Relaxed point defects in CdAl2Se4 (I-4)

Each is one defect in a periodic cell, named by the atoms that it adds and removes. Nearby atoms may have rearranged, and its site needn't be the most stable one. Unless it was free, the lattice is the bulk crystal's, which may come from another functional.

One Cd vacancy (Al32Cd15Se64, charge -2), relaxed in r2SCAN:
111
Lattice="0 -11.6387 -10.774 -11.6387 0 -10.774 11.6387 0 -10.774" pbc="T T T"
Se 1.325 -10.287 -28.422
Al 0 -11.637 -26.966
Cd 2.878 -8.738 -26.949
Se -1.343 -10.3 -25.478
Se 4.471 -10.297 -25.475
Se 1.344 -7.152 -25.465
Al -2.912 -11.633 -24.252
Al 2.909 -5.815 -24.228
Al -8.774 -11.583 -24.143
Se -4.251 -10.083 -23.009
Se 1.573 -10.077 -23.02
Se 7.402 -10.059 -23.013
Se -1.565 -7.386 -23.018
Se 4.255 -7.383 -23.008
Se 1.591 -4.256 -23.003
Al -2.911 -8.727 -21.557
Cd -0.001 -11.637 -21.539
Cd 5.861 -11.623 -21.54
Al 8.782 -8.79 -21.486
Al 2.911 -8.728 -21.548
Cd -0.015 -5.774 -21.537
Cd 5.819 -5.818 -21.5
Al 2.857 -2.847 -21.486
Se 10.167 -10.141 -20.198
Se 1.472 -1.495 -20.199
Se -1.569 -10.063 -20.077
Se 4.246 -10.071 -20.078
Se -7.386 -10.041 -20.093
Se -4.249 -7.384 -20.087
Se 1.559 -7.389 -20.088
Se 7.39 -7.398 -20.069
Se -1.59 -4.234 -20.083
Se 4.248 -4.24 -20.068
Al 0.049 -2.858 -18.96
Al -5.821 -8.728 -18.867
Al 5.823 -8.729 -18.858
Al 0.004 -8.726 -18.847
Se -4.482 -10.288 -17.63
Se 1.34 -10.289 -17.621
Se 7.16 -10.306 -17.643
Se -7.157 -7.165 -17.627
Se -1.344 -7.173 -17.621
Se 4.478 -7.178 -17.618
Se 10.323 -7.172 -17.649
Se -4.481 -4.473 -17.628
Se 1.317 -4.467 -17.649
Se 7.162 -4.46 -17.618
Se -1.324 -1.352 -17.647
Se 4.48 -1.333 -17.642
Al 5.814 -11.633 -16.163
Cd 8.744 -8.725 -16.198
Al -5.82 -5.818 -16.164
Al 0.005 -5.81 -16.172
Al 5.819 -5.819 -16.168
Cd -2.881 -2.897 -16.175
Cd 2.893 -2.911 -16.197
Cd -2.9 -8.757 -16.126
Cd 2.913 -8.742 -16.111
Cd 8.724 -2.894 -16.111
Se -1.348 -10.32 -14.675
Se 4.478 -10.32 -14.679
Se -4.48 -7.153 -14.691
Se 1.33 -7.152 -14.685
Se 7.172 -7.16 -14.711
Se -7.16 -4.483 -14.692
Se -1.345 -4.484 -14.692
Se 4.466 -4.477 -14.711
Se 10.308 -4.486 -14.686
Se -4.473 -1.34 -14.699
Se 1.342 -1.337 -14.703
Se 7.16 -1.317 -14.678
Al -2.908 -5.822 -13.454
Al 2.911 -5.819 -13.47
Al 8.727 -5.819 -13.47
Al 2.912 -0.005 -13.478
Al 8.774 -0.053 -13.37
Se 4.25 -7.381 -12.26
Se 7.39 -4.257 -12.259
Se -1.589 -7.381 -12.23
Se -4.255 -4.255 -12.234
Se 1.566 -4.252 -12.243
Se -7.402 -1.578 -12.239
Se -1.573 -1.561 -12.246
Se 4.252 -1.555 -12.236
Se 1.508 -10.156 -12.13
Se 10.13 -1.482 -12.132
Al 2.858 -8.771 -10.846
Cd 0.014 -5.862 -10.762
Cd 5.818 -5.818 -10.802
Al -2.911 -2.91 -10.773
Al 2.911 -2.911 -10.783
Al 8.782 -2.865 -10.846
Cd -5.864 -0.013 -10.766
Se 1.59 -7.402 -9.309
Se 4.248 -4.253 -9.311
Se -1.56 -4.248 -9.312
Se -4.247 -1.566 -9.305
Se 1.568 -1.574 -9.303
Se 7.385 -1.596 -9.32
Al -0.048 -8.779 -8.185
Al -5.823 -2.909 -8.084
Al -0.004 -2.911 -8.073
Al 5.821 -2.91 -8.093
Se 4.482 -1.35 -6.856
Se 1.345 -4.465 -6.847
Se -1.34 -1.349 -6.846
Al -0.005 -5.827 -5.398
Cd 2.898 -2.878 -5.352
Al -5.814 -0.004 -5.388
Al 0 0.001 -5.368
Se 1.347 -1.316 -3.899
